Relaxed surfaces of SrSiLi2O4 (Ama2)

Miller indices refer to the conventional cell with roughly a = 8.4 Å, b = 8.7 Å, c = 5.0 Å. A slab's termination, or an adsorbate's site, needn't be the most stable one. Unless it was free, the lattice is the bulk crystal's, which may come from another functional.

A (100) slab (16 Li, 32 O, 8 Si and 8 Sr atoms), relaxed in r2SCAN with the first 30 atoms held:
64
Lattice="5.0487 0 0 -0.1444 8.6596 0 0 0 32.0071" pbc="T T F"
O 0.08 4.164 12.607
O 2.533 8.494 12.607
Li 3.679 2.879 12.829
Li 1.083 7.209 12.829
Si 3.63 0.014 13.928
O 4.467 1.42 13.928
O 2.116 3.1 13.928
Si 1.034 4.343 13.928
O 1.87 5.75 13.928
O 4.568 7.43 13.928
Li 3.679 2.879 15.026
Li 1.083 7.209 15.026
O 0.08 4.164 15.248
O 2.533 8.494 15.248
Sr 1.011 1.786 16.004
Sr 3.463 6.115 16.004
O 3.53 2.211 16.759
O 0.933 6.54 16.759
Li 3.173 0.306 16.981
Li 0.577 4.636 16.981
O 1.517 0.231 18.079
Si 3.193 3.12 18.079
O 1.571 3.409 18.079
O 3.969 4.561 18.079
Si 0.597 7.45 18.079
O 4.023 7.739 18.079
Li 3.173 0.306 19.178
Li 0.577 4.636 19.178
O 3.53 2.211 19.4
O 0.933 6.54 19.4
Sr 3.269 5.906 8.199
O 0.917 6.656 8.307
O 3.692 2.298 8.505
Li 3.031 0.563 8.667
Li 0.487 1.964 8.931
Si 0.525 7.523 9.64
O 3.92 7.765 9.608
O 1.404 0.33 9.69
Si 3.134 3.044 9.841
O 1.51 3.218 9.866
O 3.754 4.558 10.008
Li 0.546 4.646 10.606
Li 3.111 0.25 10.853
O 0.852 6.643 10.996
O 3.551 2.108 11.128
Sr 1.015 1.783 11.928
Sr 3.497 6.083 11.947
Sr 0.983 1.788 20.085
Sr 3.433 6.109 20.054
O 2.579 8.383 20.921
O -0.01 4.288 20.959
Li 1.07 7.179 21.156
Li 3.703 2.82 21.354
O 2.008 3.038 22.048
O 4.546 1.231 22.161
Si 1.057 4.369 22.209
O 2.011 5.703 22.179
Si 3.484 8.534 22.289
O 4.547 7.258 22.372
Li 3.832 5.513 23.008
Li 1.245 7.043 23.363
O 0.22 4.264 23.601
O 2.444 8.569 23.561
Sr 1.059 1.817 23.806

A (100) slab (16 Li, 32 O, 8 Si and 8 Sr atoms), relaxed in r2SCAN:
64
Lattice="4.976 0 0 0 8.7862 0 0 0 32.0071" pbc="T T F"
O 1.498 1.789 8.341
Sr 2.989 8.485 8.297
O 3.686 6.219 8.364
Li 0.211 4.982 8.684
Li 3.075 2.737 8.756
Si 0.798 1.316 9.74
O 4.128 1.293 9.701
Si 3.122 5.601 9.769
O 3.798 4.102 9.867
O 1.513 5.5 9.857
O 1.321 8.557 9.986
Li 0.643 7.001 10.696
Li 3.235 2.64 10.918
O 1.368 2.164 11.023
O 3.745 6.485 11.014
Sr 0.454 4.446 11.889
Sr 2.927 0.021 11.954
O 3.826 2.383 12.646
O 1.285 6.795 12.6
Li 0.695 1.822 12.774
Li 3.131 6.186 12.78
O 1.217 0.319 13.89
O 1.545 3.185 13.93
Si 3.179 3.158 13.937
O 3.712 4.717 13.904
Si 0.672 7.546 13.914
O 4.01 7.581 13.937
Li 0.638 1.783 14.997
Li 3.127 6.178 15.012
O 3.797 2.446 15.276
O 1.298 6.829 15.25
Sr 0.426 4.395 15.997
Sr 2.914 8.784 16.011
O 1.309 1.947 16.731
O 3.786 6.35 16.757
Li 3.126 2.611 17.01
Li 0.639 7.001 16.995
Si 0.691 1.235 18.07
O 4.033 1.208 18.078
O 3.705 4.074 18.117
O 1.522 5.598 18.07
Si 3.16 5.633 18.093
O 1.224 8.462 18.104
Li 3.183 2.571 19.233
Li 0.643 6.993 19.227
O 1.338 2.01 19.361
O 3.773 6.385 19.407
Sr 0.439 4.372 20.053
Sr 2.942 8.733 20.118
O 3.856 2.229 20.984
O 1.257 6.694 20.993
Li 0.747 1.753 21.089
Li 3.131 6.178 21.311
O 3.809 4.622 22.021
O 1.31 0.291 22.141
Si 0.634 7.578 22.238
O 4.001 7.679 22.15
O 1.64 3.1 22.306
Si 3.286 3.077 22.267
Li 0.587 1.656 23.251
Li 2.699 8.197 23.323
O 1.198 6.96 23.644
O 3.986 2.605 23.666
Sr 0.501 4.694 23.71

A (100) slab (8 Li, 16 O, 4 Si and 4 Sr atoms), relaxed in r2SCAN with the first 14 atoms held:
32
Lattice="4.976 0 0 -2.488 4.3931 0 0 0 31.2516" pbc="T T F"
O -1.175 2.411 12.607
Li 0.658 1.783 12.829
O 1.236 0.313 13.928
O 1.539 3.187 13.928
Si 3.175 3.152 13.928
Li 0.658 1.783 15.026
O -1.175 2.411 15.248
Sr 2.924 0 16.004
O 1.313 1.982 16.759
Li 3.146 2.61 16.981
Si 0.687 1.241 18.079
O 4.027 1.206 18.079
O -1.252 4.08 18.079
Li 3.146 2.61 19.178
Sr 0.456 4.242 7.848
O 1.337 2.016 8.424
Li 3.059 2.614 8.784
O 4.027 1.232 9.697
Si 0.695 1.259 9.735
O -1.259 4.087 9.73
Li 3.151 2.627 10.918
O 1.305 1.987 11.066
Sr 2.928 0.027 12.001
O 1.314 2.007 19.365
Sr 2.926 0.031 20.341
O -1.179 2.391 20.902
Li 0.608 1.786 21.108
O 1.053 0.305 22.081
O 1.523 3.037 22.175
Si 3.141 3.126 22.234
Li 0.626 1.815 23.424
O -1.167 2.446 23.536

A (110) slab (16 Li, 32 O, 8 Si and 8 Sr atoms), relaxed in r2SCAN:
64
Lattice="4.976 0 0 0 12.0891 0 0 0 28.322" pbc="T T F"
Li 3.301 0.063 7.608
Li 0.311 9.151 7.786
O 4.026 10.577 7.937
O 3.754 8.04 8.487
O 3.517 1.296 8.83
Si 3.24 9.53 8.942
O 1.638 9.767 8.907
Sr 3.043 6.206 9.803
Sr 0.411 11.866 9.783
Li 0.593 3.584 10.144
Si 3.098 1.969 10.243
O 1.479 2.003 10.424
O 3.745 3.474 10.474
Li 0.707 9.116 10.525
O 3.826 9.819 10.46
O 1.348 7.424 11.033
O 3.704 0.973 11.428
O 1.3 4.831 11.398
Li 3.114 11.159 11.559
O 1.303 10.485 11.871
Li 3.129 4.439 12.009
Si 0.739 6.25 12.002
O 4.074 6.303 11.978
Sr 0.421 2.496 12.676
Sr 2.947 8.636 12.678
Li 3.125 0.572 13.174
Si 0.673 10.887 13.324
O 4.013 10.888 13.34
O 1.338 6.503 13.5
O 1.302 0.253 13.737
Li 3.191 5.994 13.72
O 3.69 4.126 13.873
O 1.202 9.792 14.449
O 3.79 1.575 14.585
Li 0.703 7.924 14.602
O 3.826 7.414 14.822
O 1.525 3.03 14.982
Si 3.161 3.03 14.998
Li 0.637 1.256 15.148
Sr 0.459 5.282 15.644
Sr 2.909 11.422 15.646
O 1.586 7.615 16.344
Si 3.227 7.667 16.32
Li 0.641 9.478 16.313
O 3.791 3.433 16.451
Li 0.626 2.759 16.763
O 1.216 0.856 16.894
O 3.788 9.087 16.924
O 3.836 6.494 17.289
Li 3.195 4.802 17.797
O 1.257 10.444 17.848
O 1.338 4.099 17.862
O 3.967 11.915 17.898
Si 0.61 11.948 18.079
Li 3.081 10.333 18.178
Sr 2.899 2.052 18.539
Sr 0.555 7.711 18.519
O 4.126 4.15 19.415
Si 0.752 4.388 19.38
O 1.029 0.532 19.492
O 1.266 5.877 19.835
O 1.538 3.341 20.385
Li 2.799 4.767 20.536
Li 0.813 1.766 20.714

A (131) slab (20 Li, 40 O, 10 Si and 10 Sr atoms), relaxed in r2SCAN with the first 30 atoms held:
80
Lattice="8.6608 0 0 -4.2883 8.6787 0 0 0 28.568" pbc="T T F"
Si -0.121 8.05 12.303
Li 1.303 0.451 12.53
O 0.042 6.509 12.834
Sr 6.724 1.339 12.969
O 5.11 3.496 13.011
O -0.374 3.465 13.114
O 1.969 2.062 13.187
O 4.33 0.357 13.602
Li 3.867 2.161 13.623
O -3.233 7.625 13.702
Si 1.053 3.232 13.879
O 2.775 7.566 13.895
O 1.969 4.589 13.955
Sr -1.937 5.311 14.176
Li 3.867 4.263 14.262
Li 1.303 6.293 14.306
Si 4.167 7.316 14.718
Li 1.303 8.395 14.945
O 4.33 5.775 15.249
Sr 2.352 0.605 15.384
O 0.738 2.762 15.426
O 3.914 2.73 15.529
O 6.257 1.328 15.602
Li -0.506 1.427 16.038
O 4.33 8.301 16.017
O 1.055 6.891 16.117
Si 5.342 2.498 16.294
O -1.598 6.832 16.31
O 6.257 3.855 16.37
Sr 2.352 4.577 16.591
Li 0.694 1.674 7.833
O -0.35 5.413 8.349
Li 2.274 7.421 8.322
O 1.371 3.232 8.359
O 1.391 0.323 8.941
O 7.392 0.265 8.869
Si 0.947 4.685 8.947
O 2.2 5.764 8.965
Li 3.927 5.42 9.364
Sr -1.695 6.881 9.472
Si -4.259 8.67 9.802
Li 6.138 0.969 10.063
O 4.496 7.096 10.285
Sr 2.332 2.25 10.422
O 0.743 4.324 10.586
O 3.999 4.151 10.7
O 6.246 2.651 10.83
Li -0.559 2.839 10.767
O 0.016 0.979 11.133
O 1.134 8.369 11.298
Si 5.417 3.901 11.446
O -2.313 5.259 11.542
Sr 2.339 6.094 11.509
O -1.534 8.29 11.535
Li -0.432 4.932 11.852
Li -3.025 6.97 11.857
Li -0.459 3.571 16.633
Li 5.585 5.578 16.664
Si -0.209 6.631 17.139
Li -3.062 7.685 17.271
Sr 2.405 8.379 17.703
O -0.062 5.117 17.775
O 5.012 2.091 17.895
O 1.91 0.654 18.007
Li 3.758 0.77 17.993
O -0.487 1.955 18.064
O -0.043 7.718 18.378
O 5.507 6.218 18.517
Si 0.98 1.792 18.783
O 1.831 3.179 18.777
Sr 6.61 3.815 18.834
O 2.846 6.054 18.758
Li 1.359 4.96 19.106
Li 3.634 3.084 19.175
Si 4.254 5.884 19.576
Sr -2.041 7.844 19.938
O 4.557 4.358 20.041
O 0.816 1.165 20.29
O 4.435 7.009 20.744
Li 8.378 0.022 21.086

A (011) slab (24 Li, 48 O, 12 Si and 12 Sr atoms), relaxed in r2SCAN with the first 36 atoms held:
96
Lattice="8.3036 0 0 0 10.0974 0 0 0 28.3894" pbc="T T F"
Sr 0 1.156 12.03
Sr 4.152 1.156 12.03
Sr 0 6.204 12.03
Sr 4.152 6.204 12.03
O 6.228 4.611 12.396
O 6.228 9.66 12.396
Li 0.977 3.318 13.509
Li 3.174 3.318 13.509
Li 0.977 8.366 13.509
Li 3.174 8.366 13.509
O 2.076 1.661 13.584
O 2.076 6.71 13.584
Si 6.228 3.775 13.802
Si 6.228 8.823 13.802
O 4.907 2.821 13.981
O 7.548 2.821 13.981
O 4.907 7.87 13.981
O 7.548 7.87 13.981
O 2.076 4.312 14.736
O 2.076 9.36 14.736
Si 2.076 0.885 15.025
O 6.228 4.857 15.045
Si 2.076 5.934 15.025
O 6.228 9.905 15.045
Li 5.129 1.371 15.266
Li 7.326 1.371 15.266
Li 5.129 6.42 15.266
Li 7.326 6.42 15.266
O 0.756 1.222 15.935
O 3.396 1.222 15.935
O 0.756 6.271 15.935
O 3.396 6.271 15.935
Sr 0 3.752 16.36
Sr 4.152 3.752 16.36
Sr 0 8.801 16.36
Sr 4.152 8.801 16.36
O 6.227 1.692 7.79
O 6.229 6.741 7.79
Sr 7.409 3.685 8.134
Sr 5.046 8.734 8.134
O 1.669 3.95 9.099
O 2.483 8.998 9.099
Li 3.068 0.668 9.313
Si 6.253 1.176 9.315
Li 1.083 5.717 9.313
Si 6.203 6.224 9.315
Li 3.302 4.973 9.424
Li 0.85 10.022 9.424
O 7.356 0.012 9.514
O 5.1 5.06 9.514
O 4.829 0.472 9.748
O 7.627 5.521 9.748
O 1.81 1.545 10.318
O 6.566 2.435 10.323
O 2.341 6.593 10.318
O 5.889 7.483 10.323
Si 1.904 3.176 10.531
Si 2.248 8.225 10.531
Li 5.165 3.727 10.769
Li 7.29 8.776 10.769
Li 7.361 3.897 11.074
Li 5.094 8.945 11.074
O 3.368 3.535 11.2
O 0.784 8.584 11.2
O 0.771 3.642 11.614
O 3.381 8.69 11.614
O 6.201 2.154 16.742
O 6.255 7.203 16.742
Li 1.381 0.851 17.719
Li 2.77 5.9 17.719
O 2.082 4.049 17.935
O 2.07 9.098 17.935
Si 6.302 1.213 18.098
Si 6.153 6.262 18.098
O 5.144 0.071 18.161
O 7.767 0.499 18.174
O 7.312 5.12 18.161
O 4.688 5.548 18.174
Li 3.432 0.206 18.863
Li 0.72 5.254 18.863
O 2.368 1.677 19.245
O 1.784 6.726 19.245
Si 2.114 3.296 19.405
Li 7.152 3.729 19.406
Si 2.038 8.345 19.405
Li 5.304 8.778 19.406
O 6.181 2.124 19.481
O 6.274 7.173 19.481
Li 4.427 2.428 20.018
O 0.609 3.505 20.014
Li 8.028 7.476 20.018
O 3.542 8.554 20.014
Sr 0.154 1.075 20.367
O 3.307 3.845 20.365
Sr 3.998 6.124 20.367
O 0.845 8.894 20.365
